Relaxed structures from a DFT study of these cases:
- tricarbonyl(trimethylenemethane)ruthenium adsorbed on a full inhibitor layer of N,N-dimethylaniline (bound by PhNMe2 → C8H10N* + ½ H2; 1.9 per nm²) on bare Ru(0001)
- the reaction Ru(tmm)(CO)3 → Ru(tmm)(CO)2* + CO* (Ru(tmm)(CO)3 = tricarbonyl(trimethylenemethane)ruthenium) at a full inhibitor layer of N,N-dimethylaniline (bound by PhNMe2 → C8H10N* + ½ H2; 1.9 per nm²) on bare Ru(0001)
- the reaction Ru(tmm)(CO)3 → C7H5O3Ru* + H* (by C-H scission; Ru(tmm)(CO)3 = tricarbonyl(trimethylenemethane)ruthenium) at a full inhibitor layer of N,N-dimethylaniline (bound by PhNMe2 → C8H10N* + ½ H2; 1.9 per nm²) on bare Ru(0001)
- tricarbonyl(trimethylenemethane)ruthenium adsorbed on a full inhibitor layer of N,N-dimethylaniline (bound by PhNMe2 → C8H10N* + ½ H2; 1.9 per nm²), less one molecule per cell, on bare Ru(0001)
- the reaction Ru(tmm)(CO)3 → Ru(tmm)(CO)2* + CO* (Ru(tmm)(CO)3 = tricarbonyl(trimethylenemethane)ruthenium) at a full inhibitor layer of N,N-dimethylaniline (bound by PhNMe2 → C8H10N* + ½ H2; 1.9 per nm²), less one molecule per cell, on bare Ru(0001)

They can include metastable forms and reference structures, such as a clean host or a free molecule. Learned potentials proposed many of the starting structures, and made any amorphous part.

A slab (C23H26N2O3Ru101), relaxed in r2SCAN+rVV10 with the first 50 atoms held:
155
Lattice="13.485 0 0 -6.7425 11.6784 0 0 0 25" pbc="T T F"
Ru 0 1.557 6
Ru 2.697 1.557 6
Ru 5.394 1.557 6
Ru 8.091 1.557 6
Ru 10.788 1.557 6
Ru -1.349 3.893 6
Ru 1.348 3.893 6
Ru 4.045 3.893 6
Ru 6.742 3.893 6
Ru 9.439 3.893 6
Ru -2.697 6.229 6
Ru 0 6.229 6
Ru 2.697 6.229 6
Ru 5.394 6.229 6
Ru 8.091 6.229 6
Ru -4.046 8.564 6
Ru -1.349 8.564 6
Ru 1.348 8.564 6
Ru 4.045 8.564 6
Ru 6.742 8.564 6
Ru -5.394 10.9 6
Ru -2.697 10.9 6
Ru 0 10.9 6
Ru 2.697 10.9 6
Ru 5.394 10.9 6
Ru 1.348 0.779 8.126
Ru 4.045 0.779 8.126
Ru 6.742 0.779 8.126
Ru 9.439 0.779 8.126
Ru 12.136 0.779 8.126
Ru 0 3.114 8.126
Ru 2.697 3.114 8.126
Ru 5.394 3.114 8.126
Ru 8.091 3.114 8.126
Ru 10.788 3.114 8.126
Ru -1.349 5.45 8.126
Ru 1.348 5.45 8.126
Ru 4.045 5.45 8.126
Ru 6.742 5.45 8.126
Ru 9.439 5.45 8.126
Ru -2.697 7.786 8.126
Ru 0 7.786 8.126
Ru 2.697 7.786 8.126
Ru 5.394 7.786 8.126
Ru 8.091 7.786 8.126
Ru -4.046 10.121 8.126
Ru -1.349 10.121 8.126
Ru 1.348 10.121 8.126
Ru 4.045 10.121 8.126
Ru 6.742 10.121 8.126
Ru 0.003 1.558 10.236
Ru 2.703 1.565 10.243
Ru 8.095 1.556 10.231
Ru 10.774 1.563 10.248
Ru 1.337 3.897 10.241
Ru 6.749 3.891 10.229
Ru -2.691 6.22 10.206
Ru 5.394 6.235 10.225
Ru 8.107 6.223 10.227
Ru -4.045 8.561 10.247
Ru -1.347 8.567 10.248
Ru 1.344 8.569 10.233
Ru 4.047 8.562 10.238
Ru 5.399 10.906 10.243
Ru 5.403 1.567 10.255
Ru -1.349 3.893 10.271
Ru 4.05 3.884 10.267
Ru 9.429 3.908 10.257
Ru 0.008 6.219 10.259
Ru 2.691 6.217 10.266
Ru 6.739 8.547 10.252
Ru -5.383 10.899 10.261
Ru -2.705 10.892 10.256
Ru -0.002 10.897 10.255
Ru 2.695 10.896 10.257
Ru 4.088 0.734 12.34
Ru 1.327 0.766 12.306
Ru 6.735 0.781 12.273
Ru 9.47 0.788 12.283
Ru 12.094 0.806 12.281
Ru 5.416 3.083 12.274
Ru 10.786 3.074 12.284
Ru -1.389 5.444 12.307
Ru 1.338 5.424 12.29
Ru 6.772 5.433 12.347
Ru 4.07 5.467 12.304
Ru -2.716 7.764 12.284
Ru 2.716 7.759 12.296
Ru 5.412 7.846 12.337
Ru 8.083 7.821 12.278
Ru -1.332 10.132 12.273
Ru 4.092 10.143 12.305
Ru 6.781 10.094 12.276
Ru -0.043 3.111 12.412
Ru 2.745 3.161 12.385
Ru 9.394 5.452 12.428
Ru 0.009 7.774 12.357
Ru -4.042 10.126 12.362
Ru 1.326 10.153 12.396
Ru 8.116 3.055 12.555
C -2.842 6.235 14.018
C 5.922 5.315 14.125
H -1.817 5.778 14.224
H -2.704 7.373 14.151
C 8.124 2.303 14.26
C 5.278 8.643 14.334
C 2.532 1.338 14.384
C 1.946 3.746 14.449
C 1.205 7.291 14.445
C 2.583 7.74 14.446
C 2.843 9.147 14.403
N 4.181 9.645 14.438
C -3.582 10.628 14.393
N 3.58 0.371 14.481
C 1.15 0.978 14.454
C 0.153 2.042 14.475
C 2.937 2.725 14.477
C 0.53 3.415 14.508
O 4.765 5.367 14.528
C 0.117 8.202 14.503
C 0.417 9.615 14.463
C 1.759 10.099 14.505
H 6.187 9.179 14.639
Ru 7.825 4.85 14.667
H -2.728 10.038 14.737
H -0.835 1.776 14.84
H 2.273 4.716 14.807
H 1.016 6.276 14.775
H 3.336 7.067 14.832
H -0.355 10.3 14.792
H 0.878 0.02 14.877
H 3.912 2.976 14.868
H 1.932 11.091 14.896
H -0.147 4.13 14.962
H 8.471 7.592 15.037
H 5.149 7.818 15.046
H -0.811 7.886 14.964
C 9.747 5.836 15.126
H -4.413 10.413 15.076
O 8.184 1.623 15.223
H 5.142 1.545 15.341
H 10.453 3.796 15.299
H 5.451 11.07 15.254
H 3.756 11.54 15.302
C 4.441 10.704 15.429
C 4.556 0.655 15.558
C 8.634 6.647 15.559
H -1.499 11.497 15.622
C 9.776 4.541 15.712
C 6.96 4.214 16.197
H 4.364 10.297 16.444
H 4.04 0.765 16.517
H 8.418 6.678 16.622
H 9.556 4.444 16.768
O 6.381 3.781 17.096

A slab (C23H26N2O3Ru101), relaxed in r2SCAN+rVV10 with the first 50 atoms held:
155
Lattice="13.485 0 0 -6.7425 11.6784 0 0 0 25" pbc="T T F"
Ru 0 1.557 6
Ru 2.697 1.557 6
Ru 5.394 1.557 6
Ru 8.091 1.557 6
Ru 10.788 1.557 6
Ru -1.349 3.893 6
Ru 1.348 3.893 6
Ru 4.045 3.893 6
Ru 6.742 3.893 6
Ru 9.439 3.893 6
Ru -2.697 6.229 6
Ru 0 6.229 6
Ru 2.697 6.229 6
Ru 5.394 6.229 6
Ru 8.091 6.229 6
Ru -4.046 8.564 6
Ru -1.349 8.564 6
Ru 1.348 8.564 6
Ru 4.045 8.564 6
Ru 6.742 8.564 6
Ru -5.394 10.9 6
Ru -2.697 10.9 6
Ru 0 10.9 6
Ru 2.697 10.9 6
Ru 5.394 10.9 6
Ru 1.348 0.779 8.126
Ru 4.045 0.779 8.126
Ru 6.742 0.779 8.126
Ru 9.439 0.779 8.126
Ru 12.136 0.779 8.126
Ru 0 3.114 8.126
Ru 2.697 3.114 8.126
Ru 5.394 3.114 8.126
Ru 8.091 3.114 8.126
Ru 10.788 3.114 8.126
Ru -1.349 5.45 8.126
Ru 1.348 5.45 8.126
Ru 4.045 5.45 8.126
Ru 6.742 5.45 8.126
Ru 9.439 5.45 8.126
Ru -2.697 7.786 8.126
Ru 0 7.786 8.126
Ru 2.697 7.786 8.126
Ru 5.394 7.786 8.126
Ru 8.091 7.786 8.126
Ru -4.046 10.121 8.126
Ru -1.349 10.121 8.126
Ru 1.348 10.121 8.126
Ru 4.045 10.121 8.126
Ru 6.742 10.121 8.126
Ru 0.001 1.557 10.237
Ru 2.709 1.568 10.246
Ru 10.783 1.557 10.248
Ru -1.352 3.895 10.244
Ru 1.338 3.894 10.244
Ru -0.001 6.222 10.244
Ru 2.697 6.225 10.244
Ru 5.401 6.228 10.247
Ru -4.047 8.553 10.231
Ru -1.352 8.561 10.242
Ru 1.34 8.571 10.24
Ru 4.05 8.563 10.238
Ru 6.744 8.553 10.247
Ru 0 10.904 10.242
Ru 5.393 1.563 10.252
Ru 8.093 1.553 10.255
Ru 4.048 3.887 10.251
Ru 6.748 3.895 10.265
Ru 9.437 3.896 10.257
Ru -2.692 6.225 10.256
Ru 8.087 6.226 10.252
Ru -5.382 10.898 10.259
Ru -2.703 10.895 10.263
Ru 2.696 10.897 10.259
Ru 5.395 10.905 10.251
Ru 1.324 0.764 12.31
Ru 6.743 0.813 12.279
Ru 9.452 0.804 12.29
Ru 12.091 0.802 12.292
Ru 5.405 3.115 12.284
Ru 8.102 3.081 12.333
Ru 10.801 3.097 12.274
Ru 1.339 5.438 12.276
Ru -1.376 5.457 12.278
Ru 4.072 5.451 12.27
Ru 6.725 5.469 12.326
Ru -2.703 7.781 12.275
Ru 2.704 7.753 12.295
Ru 8.117 7.828 12.276
Ru -1.328 10.123 12.273
Ru 4.096 10.133 12.329
Ru 6.776 10.098 12.274
Ru 4.088 0.736 12.354
Ru -0.054 3.12 12.415
Ru 2.744 3.187 12.404
Ru 9.459 5.464 12.356
Ru -0.002 7.744 12.409
Ru 5.398 7.822 12.356
Ru -4.036 10.119 12.371
Ru 1.321 10.167 12.395
C 1.088 0.974 14.45
C 2.471 1.329 14.38
C 8.2 4.738 14.39
C 2.428 7.714 14.44
C 5.165 8.478 14.386
C 2.767 9.106 14.406
C -3.635 10.62 14.403
N 3.525 0.365 14.499
C 0.094 2.044 14.466
C 2.877 2.717 14.49
C 0.475 3.417 14.511
C 1.892 3.745 14.461
C 1.016 7.335 14.467
C -0.013 8.312 14.528
N 4.13 9.546 14.461
C 0.362 9.708 14.461
C 1.732 10.113 14.5
H 6.09 8.939 14.746
H -0.896 1.777 14.826
H 7.263 2.767 14.789
H 9.111 2.766 14.822
C 8.187 3.333 14.834
H 2.201 4.719 14.826
H 10.37 4.912 14.838
H 6.019 4.955 14.762
C 9.425 5.442 14.811
C 6.979 5.46 14.789
H 0.785 6.344 14.84
H 6.971 6.543 14.755
H 9.458 6.526 14.809
H -2.789 10.031 14.766
H -0.37 10.442 14.776
H 0.81 0.017 14.872
H 3.853 2.947 14.891
H 3.136 7.015 14.869
H 1.971 11.097 14.876
H -0.2 4.135 14.963
H -0.976 8.054 14.955
H 4.928 7.656 15.074
H -4.482 10.407 15.068
H 5.463 10.871 15.345
H 5.064 1.512 15.421
H 3.805 11.445 15.351
C 4.428 10.564 15.484
C 4.444 0.64 15.625
H -1.643 11.461 15.745
H 4.296 10.145 16.488
H 3.88 0.784 16.552
Ru 8.151 4.754 16.557
C 6.714 3.929 17.494
C 8.117 6.41 17.517
C 9.547 3.937 17.572
O 5.838 3.414 18.025
O 8.077 7.415 18.064
O 10.392 3.431 18.158

A slab (C23H26N2O3Ru101), relaxed in r2SCAN+rVV10 with the first 50 atoms held:
155
Lattice="13.485 0 0 -6.7425 11.6784 0 0 0 25" pbc="T T F"
Ru 0 1.557 6
Ru 2.697 1.557 6
Ru 5.394 1.557 6
Ru 8.091 1.557 6
Ru 10.788 1.557 6
Ru -1.349 3.893 6
Ru 1.348 3.893 6
Ru 4.045 3.893 6
Ru 6.742 3.893 6
Ru 9.439 3.893 6
Ru -2.697 6.229 6
Ru 0 6.229 6
Ru 2.697 6.229 6
Ru 5.394 6.229 6
Ru 8.091 6.229 6
Ru -4.046 8.564 6
Ru -1.349 8.564 6
Ru 1.348 8.564 6
Ru 4.045 8.564 6
Ru 6.742 8.564 6
Ru -5.394 10.9 6
Ru -2.697 10.9 6
Ru 0 10.9 6
Ru 2.697 10.9 6
Ru 5.394 10.9 6
Ru 1.348 0.779 8.126
Ru 4.045 0.779 8.126
Ru 6.742 0.779 8.126
Ru 9.439 0.779 8.126
Ru 12.136 0.779 8.126
Ru 0 3.114 8.126
Ru 2.697 3.114 8.126
Ru 5.394 3.114 8.126
Ru 8.091 3.114 8.126
Ru 10.788 3.114 8.126
Ru -1.349 5.45 8.126
Ru 1.348 5.45 8.126
Ru 4.045 5.45 8.126
Ru 6.742 5.45 8.126
Ru 9.439 5.45 8.126
Ru -2.697 7.786 8.126
Ru 0 7.786 8.126
Ru 2.697 7.786 8.126
Ru 5.394 7.786 8.126
Ru 8.091 7.786 8.126
Ru -4.046 10.121 8.126
Ru -1.349 10.121 8.126
Ru 1.348 10.121 8.126
Ru 4.045 10.121 8.126
Ru 6.742 10.121 8.126
Ru 0 1.558 10.234
Ru 2.712 1.57 10.244
Ru -1.349 3.893 10.244
Ru 1.339 3.892 10.245
Ru 0.003 6.222 10.248
Ru 2.696 6.225 10.244
Ru 5.401 6.227 10.246
Ru 8.089 6.221 10.236
Ru -4.045 8.553 10.24
Ru -1.348 8.558 10.246
Ru 1.342 8.57 10.242
Ru 4.051 8.56 10.239
Ru 0.001 10.899 10.237
Ru 5.394 1.561 10.257
Ru 8.092 1.552 10.251
Ru 10.787 1.557 10.261
Ru 4.047 3.886 10.253
Ru 6.75 3.902 10.26
Ru 9.44 3.9 10.254
Ru -2.695 6.22 10.255
Ru 6.744 8.552 10.262
Ru -5.385 10.898 10.251
Ru -2.698 10.896 10.261
Ru 2.695 10.896 10.255
Ru 5.395 10.904 10.254
Ru 4.086 0.734 12.349
Ru 1.326 0.765 12.306
Ru 6.754 0.828 12.288
Ru 9.445 0.816 12.296
Ru 12.101 0.791 12.291
Ru 5.434 3.126 12.29
Ru 8.085 3.06 12.288
Ru 10.771 3.089 12.281
Ru 1.346 5.436 12.276
Ru 6.725 5.444 12.317
Ru -1.361 5.461 12.275
Ru 4.083 5.45 12.272
Ru -2.676 7.795 12.268
Ru 2.707 7.752 12.298
Ru 8.11 7.797 12.301
Ru -4.024 10.14 12.339
Ru -1.325 10.117 12.272
Ru 4.089 10.134 12.326
Ru 6.768 10.113 12.269
Ru -0.052 3.119 12.411
Ru 2.746 3.183 12.397
Ru 9.482 5.418 12.417
Ru 0.003 7.74 12.418
Ru 5.386 7.824 12.36
Ru 1.321 10.166 12.389
C 1.072 0.989 14.447
C 2.458 1.332 14.376
C 8.601 5.977 14.358
C 2.428 7.731 14.443
C 5.161 8.513 14.384
C 2.756 9.125 14.407
C -3.668 10.619 14.392
N 3.503 0.359 14.493
C 0.085 2.067 14.465
C 2.876 2.717 14.482
C 0.478 3.436 14.506
C 1.898 3.752 14.454
C 1.017 7.345 14.475
C -0.017 8.317 14.535
N 4.116 9.572 14.458
C 0.349 9.715 14.457
C 1.717 10.126 14.497
H 7.877 8.069 14.597
C 9.793 5.155 14.664
H 6.412 6.008 14.687
C 8.728 7.397 14.741
H -3.775 7.86 14.686
H 6.073 9.002 14.739
H -0.905 1.808 14.831
H 7.196 4.344 14.846
H 2.217 4.725 14.816
C 7.319 5.422 14.84
H -2.829 10.025 14.764
H -0.386 10.448 14.768
H 0.785 0.035 14.87
H 3.857 2.941 14.874
H 9.695 4.097 14.872
H -2.732 5.615 14.86
H 0.794 6.355 14.856
H 3.14 7.039 14.874
H 1.949 11.116 14.864
H -0.191 4.161 14.957
H -0.973 8.06 14.977
H 4.943 7.706 15.096
H -4.523 10.413 15.051
H 5.439 10.912 15.336
H 5.078 1.476 15.392
H 3.774 11.468 15.353
C 4.408 10.593 15.481
C 4.432 0.628 15.614
H -1.682 11.432 15.75
H 3.872 0.802 16.539
Ru 8.522 6.139 16.532
H 4.288 10.17 16.484
C 7.187 7.138 17.404
C -3.475 6.896 17.483
C 8.344 4.562 17.613
O 6.373 7.759 17.921
O -2.593 7.391 18.021
O 8.199 3.621 18.248

A slab (C23H26N2O3Ru101), relaxed in r2SCAN+rVV10 with the first 50 atoms held:
155
Lattice="13.485 0 0 -6.7425 11.6784 0 0 0 25" pbc="T T F"
Ru 0 1.557 6
Ru 2.697 1.557 6
Ru 5.394 1.557 6
Ru 8.091 1.557 6
Ru 10.788 1.557 6
Ru -1.349 3.893 6
Ru 1.348 3.893 6
Ru 4.045 3.893 6
Ru 6.742 3.893 6
Ru 9.439 3.893 6
Ru -2.697 6.229 6
Ru 0 6.229 6
Ru 2.697 6.229 6
Ru 5.394 6.229 6
Ru 8.091 6.229 6
Ru -4.046 8.564 6
Ru -1.349 8.564 6
Ru 1.348 8.564 6
Ru 4.045 8.564 6
Ru 6.742 8.564 6
Ru -5.394 10.9 6
Ru -2.697 10.9 6
Ru 0 10.9 6
Ru 2.697 10.9 6
Ru 5.394 10.9 6
Ru 1.348 0.779 8.126
Ru 4.045 0.779 8.126
Ru 6.742 0.779 8.126
Ru 9.439 0.779 8.126
Ru 12.136 0.779 8.126
Ru 0 3.114 8.126
Ru 2.697 3.114 8.126
Ru 5.394 3.114 8.126
Ru 8.091 3.114 8.126
Ru 10.788 3.114 8.126
Ru -1.349 5.45 8.126
Ru 1.348 5.45 8.126
Ru 4.045 5.45 8.126
Ru 6.742 5.45 8.126
Ru 9.439 5.45 8.126
Ru -2.697 7.786 8.126
Ru 0 7.786 8.126
Ru 2.697 7.786 8.126
Ru 5.394 7.786 8.126
Ru 8.091 7.786 8.126
Ru -4.046 10.121 8.126
Ru -1.349 10.121 8.126
Ru 1.348 10.121 8.126
Ru 4.045 10.121 8.126
Ru 6.742 10.121 8.126
Ru 0.002 1.559 10.236
Ru 2.701 1.566 10.243
Ru 8.093 1.552 10.239
Ru 10.773 1.564 10.247
Ru 1.339 3.899 10.241
Ru 6.754 3.882 10.241
Ru -2.692 6.227 10.203
Ru 5.389 6.241 10.218
Ru 8.103 6.235 10.22
Ru 1.342 8.57 10.231
Ru 4.049 8.563 10.235
Ru 5.395 10.911 10.243
Ru 5.403 1.57 10.261
Ru -1.342 3.896 10.26
Ru 4.044 3.89 10.261
Ru 9.435 3.906 10.251
Ru 0.008 6.22 10.257
Ru 2.69 6.216 10.264
Ru -4.045 8.559 10.254
Ru -1.352 8.566 10.251
Ru 6.739 8.55 10.252
Ru -5.383 10.9 10.261
Ru -2.702 10.896 10.255
Ru 0.004 10.9 10.254
Ru 2.688 10.899 10.26
Ru 4.088 0.734 12.339
Ru 1.327 0.767 12.305
Ru 6.721 0.776 12.345
Ru 9.481 0.795 12.345
Ru 12.086 0.808 12.281
Ru 5.407 3.107 12.275
Ru 10.793 3.092 12.276
Ru -1.392 5.443 12.302
Ru 1.336 5.426 12.291
Ru 6.763 5.436 12.323
Ru 4.073 5.467 12.304
Ru -2.716 7.764 12.294
Ru 0.001 7.77 12.348
Ru 2.715 7.759 12.297
Ru 8.081 7.816 12.283
Ru 5.408 7.853 12.335
Ru -1.333 10.138 12.275
Ru 4.087 10.147 12.306
Ru 6.777 10.1 12.276
Ru -0.039 3.11 12.413
Ru 8.121 3.145 12.442
Ru 2.747 3.161 12.389
Ru 9.393 5.446 12.412
Ru -4.039 10.126 12.359
Ru 1.333 10.131 12.382
C 8.069 1.605 13.748
C -2.838 6.161 14.031
C 5.919 5.359 14.14
H -1.794 5.727 14.209
H -2.735 7.289 14.197
C 5.27 8.648 14.33
C 2.541 1.324 14.384
C 1.218 7.225 14.43
C 2.59 7.692 14.444
C 2.829 9.101 14.398
N 4.157 9.63 14.435
C -3.581 10.615 14.393
N 3.586 0.357 14.48
C 1.157 0.969 14.454
C 0.163 2.034 14.474
C 2.948 2.711 14.479
C 0.541 3.406 14.51
C 1.959 3.734 14.456
O 4.751 5.391 14.514
C 0.114 8.118 14.5
C 0.396 9.531 14.468
C 1.73 10.031 14.5
Ru 7.799 4.873 14.595
H 6.172 9.199 14.631
H -2.73 10.022 14.738
H -0.826 1.768 14.837
H 2.29 4.699 14.82
H 1.04 6.205 14.752
H 3.352 7.026 14.824
H -0.384 10.209 14.791
H 0.882 0.01 14.874
O 8.11 1.355 14.929
H 3.923 2.958 14.875
H 1.883 11.025 14.891
H 10.389 3.591 15.033
H -0.135 4.12 14.967
H -0.809 7.785 14.955
H 5.157 7.823 15.044
C 9.784 5.675 15.14
H -4.414 10.405 15.075
H 5.165 1.523 15.322
H 8.622 7.496 15.331
H 5.394 11.076 15.267
H 3.687 11.504 15.322
C 4.393 10.684 15.438
C 4.574 0.64 15.546
C 9.763 4.315 15.551
H -1.483 11.479 15.604
C 8.747 6.486 15.717
C 6.998 3.962 16.011
H 4.327 10.264 16.448
H 4.068 0.756 16.51
H 9.547 4.092 16.588
O 6.452 3.363 16.834
H 8.536 6.367 16.774
